Relaxed surfaces of Ba8Rh2H (C2/m)

Miller indices refer to the conventional cell with roughly a = 14.8 Å, b = 9.2 Å, c = 7.6 Å, beta = 92.3°. A slab's termination, or an adsorbate's site, needn't be the most stable one. Unless it was free, the lattice is the bulk crystal's, which may come from another functional.

A (001) slab (16 Ba, 2 H and 4 Rh atoms), relaxed in r2SCAN+rVV10:
22
Lattice="8.5842 0 0 -3.7966 7.699 0 0 0 27.8931" pbc="T T F"
Ba 4.108 2.784 7.885
Ba -2.123 6.658 8.112
Ba -0.32 2.776 8.915
Ba 2.157 6.759 8.915
Rh 5.557 1.883 10.063
Rh -0.306 5.529 10.179
H -3.515 7.524 10.27
Ba 3.048 0.64 11.431
Ba 5.561 4.682 11.431
Ba 7.32 0.786 12.324
Ba 1.13 4.636 12.527
Ba 4.234 2.705 15.366
Ba -1.957 6.555 15.569
Ba -0.198 2.659 16.462
Ba 2.316 6.701 16.462
H -3.502 7.516 17.623
Rh 5.67 1.812 17.714
Rh -0.193 5.458 17.83
Ba 3.207 0.582 18.978
Ba 5.683 4.565 18.978
Ba 7.486 0.683 19.781
Ba 1.256 4.557 20.008

A (201) slab (32 Ba, 4 H and 8 Rh atoms), relaxed in r2SCAN+rVV10 with the first 10 atoms held:
44
Lattice="11.5256 0 0 -4.3939 16.6711 0 0 0 26.0779" pbc="T T F"
Ba 3.576 1.07 12.523
Ba 5.262 5.01 12.523
Ba 7.142 9.405 12.523
Ba -2.697 13.346 12.523
H 6.536 2.134 13.039
H -1.423 10.47 13.039
Ba 9.496 3.199 13.555
Ba -0.149 7.594 13.555
Ba 1.537 11.535 13.555
Ba 3.417 15.929 13.555
Ba 3.207 1.22 8.392
Ba 4.903 5.371 8.41
Ba 6.638 9.413 8.411
Ba -3.055 13.513 8.393
H -2.731 15.963 9.174
Ba 0.786 14.459 10.062
Ba 6.898 2.02 10.331
Rh 4.053 3.222 10.34
Ba 8.68 6.147 10.258
Ba -1.08 10.284 10.331
Rh 7.612 11.512 10.338
Rh 5.98 7.303 10.469
Rh -1.811 15.569 10.532
Ba 1.38 4.347 10.685
Ba 4.959 12.662 10.702
Ba 11.299 0.095 10.859
Ba 3.314 8.447 10.891
Ba 1.799 4.157 15.187
Ba 5.34 12.509 15.219
Ba 3.733 8.257 15.393
Ba -4.239 16.613 15.376
Rh 2.53 13.707 15.546
Rh -0.867 5.302 15.609
Rh 9.026 1.092 15.74
Ba 6.193 2.32 15.747
Rh 1.06 9.382 15.738
Ba -1.785 10.584 15.747
Ba 7.958 6.458 15.82
Ba -0.067 14.816 16.016
H 3.45 13.312 16.903
Ba 10.001 3.191 17.667
Ba 0.21 7.233 17.667
Ba 1.906 11.385 17.686
Ba 3.774 15.762 17.685

A (20-1) slab (16 Ba, 2 H and 4 Rh atoms), relaxed in r2SCAN+rVV10 with the first 5 atoms held:
22
Lattice="9.0662 0 0 -4.5331 10.2811 0 0 0 27.071" pbc="T T F"
Ba 4.533 2.412 13.197
Ba 0 2.515 13.348
H 0 5.273 13.535
Ba 0 8.03 13.723
Ba 4.533 8.133 13.874
Ba 0 7.3 7.92
Ba 4.533 7.147 8.066
Rh 0 7.841 10.648
Ba -2.31 9.834 10.55
Ba 2.31 9.834 10.55
Rh 4.533 7.709 10.827
Ba -2.169 5.719 11.244
Ba 2.169 5.719 11.244
Ba -2.084 4.93 15.796
Ba 2.084 4.93 15.796
Rh 4.533 3.161 16.07
Rh 0 2.715 16.414
Ba 2.302 0.808 16.557
Ba 6.765 0.808 16.557
H 4.533 1.947 17.243
Ba 4.533 3.89 18.977
Ba 0 3.319 19.186

A (100) slab (32 Ba, 4 H and 8 Rh atoms), relaxed in r2SCAN+rVV10:
44
Lattice="9.0662 0 0 0 14.9473 0 0 0 30.3727" pbc="T T F"
H 0 14.774 8.506
Ba 4.533 9.753 9.722
Ba 0 2.031 9.809
Ba 4.533 2.242 9.755
Ba 2.239 6.101 9.853
Ba 6.827 6.101 9.853
Ba 0 9.644 9.865
Ba 2.055 13.652 9.871
Ba 7.011 13.652 9.871
Rh 4.533 0.016 11.271
Rh 4.533 7.403 11.29
Rh 0 7.353 11.508
Rh 0 14.773 11.915
Ba 2.369 8.524 13.208
Ba 6.698 8.524 13.208
Ba 2.401 1.084 13.279
Ba 6.665 1.084 13.279
Ba 0 4.927 13.33
Ba 4.533 5.129 13.378
Ba 4.533 12.597 13.356
Ba 0 12.428 13.465
H 4.533 7.25 15.199
H 4.533 14.73 15.173
Ba 0 9.552 16.907
Ba 4.533 1.903 16.995
Ba 0 2.106 17.043
Ba 4.533 9.383 17.017
Ba 2.401 5.949 17.094
Ba 6.665 5.949 17.094
Ba 2.369 13.456 17.165
Ba 6.698 13.456 17.165
Rh 0 7.208 18.457
Rh 0 14.628 18.865
Rh 4.533 7.017 19.102
Rh 4.533 14.577 19.082
Ba 2.239 0.932 20.52
Ba 6.827 0.932 20.52
Ba 2.055 8.328 20.502
Ba 7.011 8.328 20.502
Ba 0 12.336 20.508
Ba 4.533 4.791 20.617
Ba 0 5.002 20.564
Ba 4.533 12.227 20.651
H 0 7.206 21.867
